Relaxed point defects in LiMo2P3O12 (C2)

Each is one defect in a periodic cell, named by the atoms that it adds and removes. Nearby atoms may have rearranged, and its site needn't be the most stable one. Unless it was free, the lattice is the bulk crystal's, which may come from another functional.

One Mo vacancy (Li4Mo7O48P12), relaxed in r2SCAN+U:
71
Lattice="-4.9418 0 7.1017 -4.9418 -8.7543 7.1017 0.2143 0 21.2859" pbc="T T T"
O -1.297 -1.239 2.553
O -1.119 -1.885 4.998
Li -2.325 -0.345 5.781
O -3.739 -4.327 5.875
Li -4.503 -1.239 6.543
P -2.944 -3.796 7.118
O -3.065 -2.313 7.235
O -0.847 -0.31 7.155
O -3.587 -4.508 8.324
O -4.897 -6.829 8.569
Mo -5.003 -5.074 9.461
O -5.037 -3.324 10.335
O -6.468 -5.725 10.384
O -3.598 -5.632 10.706
P -5.359 -1.901 10.8
O -1.288 -1.594 10.796
O -4.034 -1.105 10.77
O -6.811 -7.753 11.731
Mo -2.492 -0.602 11.874
O -2.605 -2.297 12.958
O -8.707 -8.199 13.884
Li -5.946 -2.168 13.97
O -6.433 -4.236 14.11
O -3.696 -4.073 14.235
P -2.473 -3.152 14.217
P -4.595 -8.19 14.318
O -4.908 -6.683 14.258
Mo -4.977 -5.066 15.378
O -2.384 -2.325 15.474
O -5.17 -3.29 16.419
O -3.384 -5.749 16.496
O -6.327 -5.857 16.611
Mo -2.408 -0.654 16.625
P -4.976 -2.522 17.722
O -3.785 -1.584 17.715
O -0.962 -1.421 17.72
O -7.3 -7.798 17.801
P -7.136 -6.267 17.837
O -4.879 -3.425 18.934
O -3.509 -5.846 19.013
O -6.492 -5.832 19.135
O -5.846 -8.702 20.08
Mo -4.908 -5.052 20.104
O -8.574 -8.464 20.182
P -1.965 -3.697 21.222
P -5.186 -8.155 21.339
O -4.955 -6.64 21.286
O -3.413 -4.18 21.335
O -6.099 -3.982 21.32
O -1.919 -2.173 21.423
O -3.76 -0.046 21.418
O -5.935 -8.47 22.615
Mo -2.332 -0.618 22.557
O -8.713 -8.476 22.674
Li -4.633 -3.54 22.714
O -3.796 -1.702 23.471
O -4.569 -3.557 24.75
P -7.71 -6.302 24.857
P -4.472 -1.98 24.852
O -7.505 -7.787 24.956
O -6.273 -5.661 24.954
O -3.615 -6.225 25.203
O -3.739 -1.483 26.036
Mo -4.904 -5.046 26.074
O -6.302 -3.912 26.931
O -5.274 -6.415 27.444
O -5.922 -8.549 28.526
P -4.783 -7.471 28.457
O -6.063 -4.362 29.388
O -7.497 -7.68 30.656
P -7.237 -6.936 31.98
